Relaxed structures: C2/c Pd5B2(100) on Im-3m W(110)

3 cells of Pd5B2(100) on 11 of W(110), with [001] along [1-13]; the film is strained by −0.5% and −4.4% in the plane and +2.7% along its normal. The learned potential PET-MAD placed the film on the substrate, for up to three pairs of terminations. DFT then relaxed up to 6 Å on each side of the interface, with the rest of the substrate held and the rest of the film rigid, and the same atoms of each slab alone.

The interface (24 B, 60 Pd and 66 W atoms), relaxed in r2SCAN+rVV10:
150
Lattice="0.9119 5.1584 0 -14.5901 2.5792 0 0 0 38.4" pbc="T T F"
W -7.294 1.292 6.819
W -4.559 1.292 6.819
W -1.823 1.292 6.819
W -13.677 3.871 6.819
W -10.942 3.871 6.819
W -8.206 3.871 6.819
W -5.47 3.871 6.819
W -2.735 3.871 6.819
W 0.001 3.872 6.819
W -11.854 6.451 6.819
W -9.118 6.451 6.819
W 0.001 0.001 8.97
W -11.853 2.58 8.97
W -9.118 2.58 8.97
W -6.382 2.58 8.97
W -3.646 2.58 8.97
W -0.911 2.58 8.97
W -12.765 5.16 8.97
W -10.029 5.16 8.97
W -7.294 5.16 8.97
W -4.558 5.16 8.97
W -1.822 5.16 8.97
W -7.295 1.29 11.198
W -4.559 1.29 11.198
W -1.824 1.29 11.198
W -13.678 3.869 11.198
W -10.943 3.869 11.198
W -8.207 3.869 11.198
W -5.471 3.869 11.198
W -2.736 3.869 11.198
W 0 3.869 11.198
W -11.854 6.448 11.198
W -9.119 6.448 11.198
W -14.585 2.582 13.445
W -11.853 2.579 13.446
W -9.131 2.571 13.447
W -6.398 2.575 13.424
W -3.643 2.582 13.414
W -0.901 2.584 13.43
W -7.308 5.147 13.434
W -12.764 5.161 13.44
W -4.563 5.162 13.418
W -1.813 5.161 13.415
W -10.034 5.154 13.457
W -4.545 1.292 15.616
W -5.467 3.843 15.621
W -2.728 3.878 15.634
W -1.805 1.33 15.66
W -8.232 3.843 15.71
W -13.689 3.872 15.688
W -10.94 3.869 15.698
W 0.008 3.892 15.68
W -11.856 6.443 15.689
W -9.121 6.425 15.717
W -6.403 6.421 15.657
W -11.854 2.55 17.835
W -6.347 2.498 17.801
W -7.221 5.052 17.847
W -4.527 5.142 17.82
W -1.799 5.213 17.765
W -3.656 2.586 17.882
W -12.804 5.153 17.852
W -0.029 0.077 18
W -9.166 2.55 18.017
W -0.895 2.68 17.959
W -10.024 5.132 18.068
B -5.417 3.872 19.43
B -5.832 5.861 19.633
B -13.997 4.369 19.66
B -0.716 4.625 19.717
B -9.945 6.862 19.834
Pd -2.896 4.211 19.948
Pd -2.295 1.494 19.984
B -9.28 4.041 19.952
Pd -12.101 6.483 19.965
Pd -7.398 3.069 20.139
Pd -11.951 3.816 20.122
Pd -4.966 1.755 20.198
Pd -7.926 5.809 20.185
Pd -0.123 0.429 21.096
Pd -0.402 3.144 21.06
Pd -5.246 4.547 21.387
Pd -9.874 2.695 21.499
Pd -10.177 5.378 21.509
Pd -3.037 3.111 22.413
Pd -1.865 5.565 22.379
Pd -7.433 1.542 22.451
Pd -12.437 2.366 22.499
Pd -7.825 4.276 22.526
Pd -12.783 5.022 22.465
B -11.17 5.808 23.636
Pd -0.803 2.016 23.74
B -8.659 2.72 23.701
B -1.492 4.006 23.677
B -6.23 4.973 23.654
B -3.78 1.765 23.752
B -13.595 3.56 23.793
Pd -5.552 2.944 23.873
Pd 0.566 4.463 23.872
Pd -4.207 5.345 23.922
Pd -10.446 3.852 23.959
Pd -9.105 6.282 23.969
Pd -2.687 0.503 25.184
Pd -7.55 1.363 25.184
Pd -12.414 2.223 25.184
Pd -2.906 3.202 25.189
Pd -7.769 4.062 25.189
Pd -12.633 4.922 25.189
Pd 0.004 0.803 26.457
Pd -4.86 1.662 26.457
Pd -9.723 2.522 26.457
Pd -0.47 3.545 26.455
Pd -5.333 4.405 26.455
Pd -10.196 5.265 26.455
B -1.785 1.893 26.668
B -6.649 2.752 26.668
B -11.512 3.612 26.668
B -3.281 4.817 26.672
B -8.145 5.677 26.672
B -13.008 6.536 26.672
Pd -2.958 3.174 27.929
Pd -7.822 4.034 27.929
Pd -12.685 4.893 27.929
Pd -1.735 5.618 27.928
Pd -6.599 6.478 27.928
Pd -11.462 7.337 27.928
Pd -0.644 2.076 28.921
Pd -5.508 2.936 28.921
Pd -10.371 3.796 28.921
Pd 0.578 4.52 28.918
Pd -4.285 5.38 28.918
Pd -9.149 6.239 28.918
B -1.434 0.658 30.311
B -6.297 1.518 30.311
B -11.161 2.378 30.311
B -4.032 3.777 30.311
B -8.895 4.637 30.311
B -13.759 5.497 30.311
Pd -3.263 1.798 30.406
Pd -8.126 2.658 30.406
Pd -12.99 3.518 30.406
Pd -1.924 4.222 30.406
Pd -6.788 5.082 30.406
Pd -11.651 5.942 30.406
Pd -0.662 2.091 31.632
Pd -5.526 2.951 31.632
Pd -10.389 3.81 31.632
Pd 0.591 4.53 31.629
Pd -4.272 5.39 31.629
Pd -9.135 6.25 31.629

The strained slab of C2/c Pd5B2(100) alone (24 B and 60 Pd atoms), relaxed in r2SCAN+rVV10:
84
Lattice="0.9119 5.1584 0 -14.5901 2.5792 0 0 0 25.6" pbc="T T F"
Pd -2.19 1.993 6.954
Pd -7.054 2.853 6.955
Pd -11.915 3.712 6.955
Pd -2.886 4.776 6.954
Pd -7.751 5.636 6.956
Pd -12.612 6.495 6.956
B -3.863 3.034 7.444
B -8.727 3.894 7.445
B -13.589 4.753 7.445
B -0.957 5.18 7.442
B -5.821 6.04 7.443
B -10.683 6.899 7.444
Pd -0.106 0.729 8.342
Pd -4.969 1.588 8.342
Pd -9.832 2.449 8.346
Pd -0.415 3.443 8.342
Pd -5.278 4.303 8.342
Pd -10.142 5.163 8.346
Pd -2.633 0.486 9.469
Pd -7.495 1.346 9.47
Pd -12.36 2.206 9.47
Pd -2.989 3.208 9.471
Pd -7.851 4.069 9.472
Pd -12.716 4.928 9.472
B -3.835 1.819 10.797
B -8.7 2.679 10.797
B -13.563 3.538 10.798
B -1.402 4.048 10.796
B -6.265 4.908 10.797
B -11.129 5.768 10.795
Pd -0.764 2.042 10.898
Pd -5.626 2.901 10.898
Pd -10.49 3.761 10.899
Pd 0.651 4.451 10.899
Pd -4.212 5.311 10.898
Pd -9.076 6.171 10.9
Pd -2.699 0.513 12.214
Pd -7.563 1.372 12.214
Pd -12.426 2.232 12.214
Pd -2.918 3.212 12.218
Pd -7.782 4.072 12.218
Pd -12.645 4.931 12.218
Pd -0.009 0.812 13.486
Pd -4.872 1.672 13.486
Pd -9.735 2.532 13.486
Pd -0.482 3.555 13.485
Pd -5.345 4.414 13.485
Pd -10.209 5.274 13.485
B -1.798 1.902 13.697
B -6.661 2.762 13.697
B -11.524 3.622 13.697
B -3.294 4.826 13.701
B -8.157 5.686 13.701
B -13.02 6.546 13.701
Pd -2.971 3.183 14.959
Pd -7.834 4.043 14.959
Pd -12.697 4.903 14.959
Pd -1.747 5.627 14.957
Pd -6.611 6.487 14.957
Pd -11.474 7.347 14.957
Pd 0.566 4.529 15.947
Pd -4.297 5.389 15.947
Pd -9.161 6.249 15.947
Pd -0.657 2.086 15.95
Pd -5.52 2.946 15.95
Pd -10.383 3.805 15.95
B -1.446 0.668 17.34
B -6.309 1.527 17.34
B -11.173 2.387 17.34
B -4.044 3.787 17.341
B -8.907 4.646 17.341
B -13.771 5.506 17.341
Pd -3.275 1.808 17.436
Pd -8.139 2.667 17.436
Pd -13.002 3.527 17.436
Pd -1.937 4.232 17.435
Pd -6.8 5.091 17.435
Pd -11.663 5.951 17.435
Pd -0.675 2.1 18.662
Pd -5.538 2.96 18.662
Pd -10.401 3.82 18.662
Pd 0.579 4.54 18.659
Pd -4.284 5.399 18.659
Pd -9.147 6.259 18.659

The interface (24 B, 60 Pd and 66 W atoms), relaxed in r2SCAN+rVV10:
150
Lattice="0.9119 5.1584 0 -14.5901 2.5792 0 0 0 38.4" pbc="T T F"
W -7.294 1.292 6.733
W -4.559 1.292 6.733
W -1.823 1.292 6.733
W -13.677 3.871 6.733
W -10.942 3.871 6.733
W -8.206 3.871 6.733
W -5.47 3.871 6.733
W -2.735 3.871 6.733
W 0.001 3.872 6.733
W -11.854 6.451 6.733
W -9.118 6.451 6.733
W 0.001 0.001 8.884
W -11.853 2.58 8.884
W -9.118 2.58 8.884
W -6.382 2.58 8.884
W -3.646 2.58 8.884
W -0.911 2.58 8.884
W -12.765 5.16 8.884
W -10.029 5.16 8.884
W -7.294 5.16 8.884
W -4.558 5.16 8.884
W -1.822 5.16 8.884
W -7.295 1.29 11.112
W -4.559 1.29 11.112
W -1.824 1.29 11.112
W -13.678 3.869 11.112
W -10.943 3.869 11.112
W -8.207 3.869 11.112
W -5.471 3.869 11.112
W -2.736 3.869 11.112
W 0 3.869 11.112
W -11.854 6.448 11.112
W -9.119 6.448 11.112
W -0.002 0.001 13.337
W -9.119 2.585 13.345
W -6.383 2.581 13.348
W -3.648 2.583 13.345
W -0.913 2.578 13.346
W -12.764 5.161 13.344
W -10.028 5.161 13.345
W -4.556 5.161 13.339
W -1.825 5.16 13.348
W -11.849 2.581 13.357
W -7.297 5.163 13.356
W -4.543 1.296 15.578
W -1.835 1.297 15.586
W -13.675 3.876 15.575
W -10.945 3.874 15.596
W -8.2 3.888 15.591
W -5.471 3.867 15.579
W -2.726 3.872 15.594
W -0.015 3.864 15.565
W -6.385 6.447 15.571
W -11.85 6.464 15.571
W -9.114 6.46 15.605
W -9.046 2.581 17.746
W 0.886 5.145 17.667
W -4.558 5.187 17.684
W -6.377 2.567 17.771
W -0.944 2.57 17.825
W -12.772 5.19 17.776
W -10.087 5.202 17.756
W -11.855 2.613 17.918
W -3.601 2.577 17.851
W -7.285 5.143 17.917
W -1.812 5.154 17.879
Pd -13.921 3.775 19.764
Pd -5.148 3.846 19.795
Pd -9.036 6.503 19.838
Pd -4.7 1.193 19.866
Pd -9.616 3.926 19.93
Pd 0.298 3.884 19.919
Pd -11.734 5.665 20.249
Pd -7.265 2.099 20.39
Pd -2.434 3.953 20.351
Pd -2.021 1.283 20.483
Pd -7.347 4.749 21.036
Pd -11.835 2.884 21.117
B -12.906 7.404 21.425
B -1.001 2.827 21.463
B -2.819 5.649 21.61
B -5.936 3.364 21.664
B -7.844 6.589 21.726
B -10.835 4.5 21.762
Pd -4.133 2.524 22.316
Pd -4.901 5.314 22.291
Pd -13.951 4.362 22.371
Pd -0.177 4.575 22.442
Pd -9.727 6.032 22.541
Pd -9.168 3.276 22.553
Pd -12.249 6.792 23.46
Pd -1.728 2.306 23.566
Pd -6.571 3.116 23.618
Pd -2.547 5.1 23.65
Pd -11.539 4.026 23.737
Pd -7.258 5.917 23.712
B -6.168 1.122 24.173
B -3.46 3.313 24.244
B -1.457 0.355 24.31
B -11.204 2.027 24.266
B -8.311 4.196 24.284
B -13.248 5.104 24.253
Pd -4.569 1.897 25.256
Pd -9.432 2.757 25.256
Pd -14.296 3.616 25.256
Pd 0.024 3.745 25.257
Pd -4.839 4.605 25.257
Pd -9.702 5.465 25.257
Pd -2.261 0.769 26.258
Pd -7.125 1.628 26.258
Pd -11.988 2.488 26.258
Pd -2.532 3.477 26.26
Pd -7.395 4.337 26.26
Pd -12.259 5.197 26.26
B -3.421 2.062 27.509
B -8.284 2.921 27.509
B -13.148 3.781 27.509
B -1.002 4.295 27.51
B -5.865 5.154 27.51
B -10.729 6.014 27.51
Pd -0.326 2.301 27.772
Pd -5.19 3.161 27.772
Pd -10.053 4.021 27.772
Pd -3.826 5.58 27.768
Pd -8.689 6.44 27.768
Pd -13.553 7.299 27.768
Pd -2.298 0.74 28.992
Pd -7.162 1.6 28.992
Pd -12.025 2.46 28.992
Pd -2.513 3.437 28.996
Pd -7.377 4.297 28.996
Pd -12.24 5.157 28.996
Pd -4.507 1.898 30.366
Pd -9.371 2.757 30.366
Pd -14.234 3.617 30.366
Pd -0.044 3.769 30.365
Pd -4.907 4.629 30.365
Pd -9.771 5.489 30.365
B -1.438 2.182 30.469
B -6.301 3.042 30.469
B -11.165 3.901 30.469
B -2.83 5.087 30.464
B -7.694 5.946 30.464
B -12.557 6.806 30.464
Pd -2.212 0.704 31.703
Pd -7.075 1.563 31.703
Pd -11.939 2.423 31.703
Pd -2.613 3.436 31.706
Pd -7.476 4.296 31.706
Pd -12.34 5.156 31.706

The strained slab of C2/c Pd5B2(100) alone (24 B and 60 Pd atoms), relaxed in r2SCAN+rVV10:
84
Lattice="0.9119 5.1584 0 -14.5901 2.5792 0 0 0 25.6" pbc="T T F"
Pd -4.492 2.048 6.852
Pd -9.355 2.908 6.852
Pd -14.219 3.767 6.853
Pd -0.011 3.915 6.853
Pd -4.874 4.775 6.853
Pd -9.738 5.635 6.852
B -0.819 2.439 8.068
B -5.682 3.298 8.067
B -10.546 4.158 8.066
B -3.326 5.542 8.065
B -8.19 6.401 8.064
B -13.053 7.262 8.066
Pd -2.597 3.571 8.249
Pd -7.46 4.431 8.249
Pd -12.323 5.291 8.249
Pd -2.179 0.837 8.251
Pd -7.043 1.697 8.251
Pd -11.906 2.557 8.251
Pd -4.586 2.008 9.56
Pd -9.449 2.867 9.56
Pd -14.313 3.728 9.561
Pd 0.066 3.846 9.562
Pd -4.798 4.706 9.561
Pd -9.661 5.565 9.561
Pd -1.903 2.297 10.799
Pd -6.766 3.156 10.8
Pd -11.629 4.016 10.799
Pd -2.352 5.036 10.798
Pd -7.216 5.895 10.797
Pd -12.079 6.755 10.798
B -1.224 0.3 11.041
B -6.088 1.159 11.041
B -10.951 2.019 11.04
B -3.675 3.393 11.036
B -8.539 4.252 11.036
B -13.401 5.112 11.036
Pd -4.557 1.971 12.298
Pd -9.42 2.831 12.298
Pd -14.284 3.691 12.298
Pd 0.037 3.82 12.3
Pd -4.827 4.679 12.3
Pd -9.69 5.539 12.3
Pd -2.249 0.843 13.3
Pd -7.113 1.703 13.3
Pd -11.976 2.562 13.3
Pd -2.52 3.551 13.303
Pd -7.383 4.411 13.303
Pd -12.247 5.271 13.303
B -3.409 2.136 14.551
B -8.272 2.996 14.551
B -13.136 3.856 14.551
B -0.99 4.369 14.553
B -5.853 5.229 14.553
B -10.717 6.088 14.553
Pd -0.314 2.376 14.815
Pd -5.178 3.235 14.815
Pd -10.041 4.095 14.815
Pd -3.814 5.654 14.811
Pd -8.677 6.514 14.811
Pd -13.541 7.374 14.811
Pd -2.286 0.815 16.035
Pd -7.149 1.675 16.035
Pd -12.013 2.534 16.035
Pd -2.501 3.511 16.038
Pd -7.364 4.371 16.038
Pd -12.228 5.231 16.038
Pd -4.495 1.972 17.409
Pd -9.358 2.832 17.409
Pd -14.222 3.691 17.409
Pd -0.032 3.843 17.408
Pd -4.895 4.703 17.408
Pd -9.758 5.563 17.408
B -1.426 2.256 17.512
B -6.289 3.116 17.512
B -11.153 3.976 17.512
B -2.818 5.161 17.507
B -7.682 6.021 17.507
B -12.545 6.88 17.507
Pd -2.2 0.778 18.746
Pd -7.063 1.638 18.746
Pd -11.927 2.497 18.746
Pd -2.601 3.511 18.749
Pd -7.464 4.37 18.749
Pd -12.328 5.23 18.749

The interface (24 B, 60 Pd and 66 W atoms), relaxed in r2SCAN+rVV10:
150
Lattice="0.9119 5.1584 0 -14.5901 2.5792 0 0 0 38.4" pbc="T T F"
W -7.294 1.292 6.786
W -4.559 1.292 6.786
W -1.823 1.292 6.786
W -13.677 3.871 6.786
W -10.942 3.871 6.786
W -8.206 3.871 6.786
W -5.47 3.871 6.786
W -2.735 3.871 6.786
W 0.001 3.872 6.786
W -11.854 6.451 6.786
W -9.118 6.451 6.786
W 0.001 0.001 8.937
W -11.853 2.58 8.937
W -9.118 2.58 8.937
W -6.382 2.58 8.937
W -3.646 2.58 8.937
W -0.911 2.58 8.937
W -12.765 5.16 8.937
W -10.029 5.16 8.937
W -7.294 5.16 8.937
W -4.558 5.16 8.937
W -1.822 5.16 8.937
W -7.295 1.29 11.165
W -4.559 1.29 11.165
W -1.824 1.29 11.165
W -13.678 3.869 11.165
W -10.943 3.869 11.165
W -8.207 3.869 11.165
W -5.471 3.869 11.165
W -2.736 3.869 11.165
W 0 3.869 11.165
W -11.854 6.448 11.165
W -9.119 6.448 11.165
W -11.854 2.578 13.401
W -9.119 2.579 13.404
W -6.385 2.575 13.398
W -3.647 2.577 13.399
W -0.908 2.575 13.395
W -12.767 5.159 13.411
W -10.028 5.159 13.394
W -7.296 5.156 13.403
W -4.564 5.155 13.389
W -1.819 5.154 13.405
W -13.677 7.736 13.397
W -4.554 1.291 15.623
W -1.826 1.278 15.636
W -13.67 3.87 15.648
W -10.941 3.864 15.638
W -8.198 3.861 15.647
W -5.488 3.859 15.625
W -2.727 3.874 15.615
W -11.853 6.435 15.632
W -6.393 6.443 15.647
W -9.1 6.451 15.633
W 0.003 3.865 15.652
W -4.559 5.115 17.724
W -10.006 5.164 17.749
W -14.533 2.569 17.806
W -11.844 2.552 17.832
W -3.637 2.591 17.814
W -0.967 2.599 17.79
W -9.077 2.589 17.898
W -6.417 2.566 17.882
W -7.301 5.15 17.942
W -12.763 5.144 17.967
W -1.826 5.178 17.953
Pd -4.815 1.28 19.817
Pd -10.774 3.97 19.845
Pd -0.093 3.843 19.894
Pd -5.372 3.952 19.9
Pd -0.48 1.265 20.005
Pd -9.43 6.435 20.009
Pd -6.651 6.463 20.342
Pd -12.014 7.205 20.27
Pd -2.797 3.09 20.434
Pd -8.059 3.983 20.629
Pd -12.863 4.872 21.235
Pd -1.749 5.581 21.214
B -9.053 2.339 21.484
B -10.853 5.52 21.488
B -6.301 4.724 21.598
B -4.117 1.855 21.704
B -13.891 3.182 21.731
B -1.24 3.631 21.717
Pd -4.373 5.233 22.326
Pd -5.768 2.803 22.419
Pd -10.452 3.622 22.479
Pd -9.151 6.039 22.632
Pd -0.764 1.916 22.728
Pd 0.486 4.359 22.694
Pd -8.197 2.635 23.577
Pd -2.143 4.127 23.638
Pd -6.811 5.052 23.611
Pd -11.731 5.838 23.586
Pd -3.386 1.702 23.655
Pd -12.964 3.379 23.653
B -1.721 2.474 24.875
B -6.607 3.378 24.851
B -11.408 4.233 24.895
B -8.085 6.312 24.853
B -12.965 7.109 24.893
B -3.28 5.434 24.968
Pd -5.943 1.395 25.079
Pd -10.771 2.242 25.12
Pd -4.569 3.802 25.11
Pd -9.386 4.658 25.119
Pd -1.064 0.483 25.167
Pd 0.321 2.9 25.162
Pd -3.235 1.639 26.375
Pd -8.098 2.499 26.375
Pd -12.962 3.358 26.375
Pd -2.104 4.098 26.371
Pd -6.968 4.958 26.371
Pd -11.831 5.817 26.371
Pd -0.798 1.981 27.65
Pd -5.662 2.841 27.65
Pd -10.525 3.7 27.65
Pd 0.59 4.395 27.653
Pd -4.274 5.255 27.653
Pd -9.137 6.115 27.653
B -3.609 3.255 27.805
B -8.472 4.115 27.805
B -13.336 4.974 27.805
B -1.198 5.488 27.799
B -6.062 6.348 27.799
B -10.925 7.208 27.799
Pd -3.294 1.654 29.105
Pd -8.158 2.514 29.105
Pd -13.021 3.373 29.105
Pd -2.037 4.092 29.103
Pd -6.9 4.951 29.103
Pd -11.763 5.811 29.103
Pd -0.966 0.553 30.227
Pd -5.829 1.413 30.227
Pd -10.693 2.273 30.227
Pd 0.262 2.996 30.227
Pd -4.601 3.856 30.227
Pd -9.464 4.716 30.227
B -4.051 2.132 31.13
B -8.914 2.992 31.13
B -13.777 3.851 31.13
B -1.165 4.281 31.131
B -6.028 5.141 31.131
B -10.891 6.001 31.131
Pd -2.12 2.536 31.641
Pd -6.983 3.395 31.641
Pd -11.846 4.255 31.641
Pd -2.838 5.322 31.642
Pd -7.702 6.182 31.642
Pd -12.565 7.041 31.642

The strained slab of C2/c Pd5B2(100) alone (24 B and 60 Pd atoms), relaxed in r2SCAN+rVV10:
84
Lattice="0.9119 5.1584 0 -14.5901 2.5792 0 0 0 25.6" pbc="T T F"
Pd -0.707 1.976 6.929
Pd -5.571 2.835 6.928
Pd -10.434 3.695 6.929
Pd 0.51 4.42 6.929
Pd -4.353 5.279 6.928
Pd -9.217 6.138 6.928
B -4.453 1.525 8.246
B -9.316 2.385 8.245
B -14.179 3.245 8.246
Pd -3.083 3.163 8.169
B -0.988 3.573 8.249
Pd -7.946 4.022 8.169
B -5.852 4.433 8.248
Pd -12.809 4.882 8.169
B -10.715 5.292 8.249
Pd -1.714 5.581 8.169
Pd -6.578 6.44 8.169
Pd -11.441 7.3 8.169
Pd -0.697 1.971 9.642
Pd -5.56 2.83 9.642
Pd -10.423 3.69 9.642
Pd 0.503 4.419 9.642
Pd -4.361 5.279 9.641
Pd -9.224 6.138 9.641
Pd -3.254 1.726 10.633
Pd -8.117 2.585 10.633
Pd -12.98 3.445 10.633
Pd -2.042 4.171 10.631
Pd -6.905 5.031 10.631
Pd -11.768 5.891 10.631
B -1.713 2.51 11.872
B -6.577 3.37 11.872
B -11.44 4.229 11.872
B -3.217 5.436 11.874
B -8.081 6.295 11.874
B -12.944 7.155 11.874
Pd -1.037 0.521 12.135
Pd -5.9 1.381 12.134
Pd -10.763 2.24 12.135
Pd 0.328 2.94 12.135
Pd -4.535 3.8 12.134
Pd -9.399 4.659 12.134
Pd -3.223 1.653 13.379
Pd -8.087 2.513 13.379
Pd -12.95 3.373 13.379
Pd -2.092 4.112 13.374
Pd -6.956 4.972 13.374
Pd -11.819 5.832 13.374
Pd -0.786 1.995 14.654
Pd -5.65 2.855 14.654
Pd -10.513 3.715 14.654
Pd 0.602 4.41 14.657
Pd -4.262 5.269 14.657
Pd -9.125 6.129 14.657
B -3.597 3.269 14.809
B -8.46 4.129 14.809
B -13.324 4.989 14.809
B -1.187 5.503 14.803
B -6.05 6.362 14.803
B -10.913 7.222 14.803
Pd -3.282 1.668 16.109
Pd -8.146 2.528 16.109
Pd -13.009 3.388 16.109
Pd -2.025 4.106 16.107
Pd -6.888 4.966 16.107
Pd -11.752 5.825 16.107
Pd -0.954 0.568 17.231
Pd -5.817 1.427 17.231
Pd -10.681 2.287 17.231
Pd 0.274 3.011 17.231
Pd -4.589 3.87 17.231
Pd -9.453 4.73 17.231
B -4.039 2.147 18.134
B -8.902 3.006 18.134
B -13.765 3.866 18.134
B -1.153 4.296 18.135
B -6.016 5.155 18.135
B -10.879 6.015 18.135
Pd -2.108 2.55 18.645
Pd -6.971 3.41 18.645
Pd -11.835 4.27 18.645
Pd -2.826 5.336 18.646
Pd -7.69 6.196 18.646
Pd -12.553 7.056 18.646
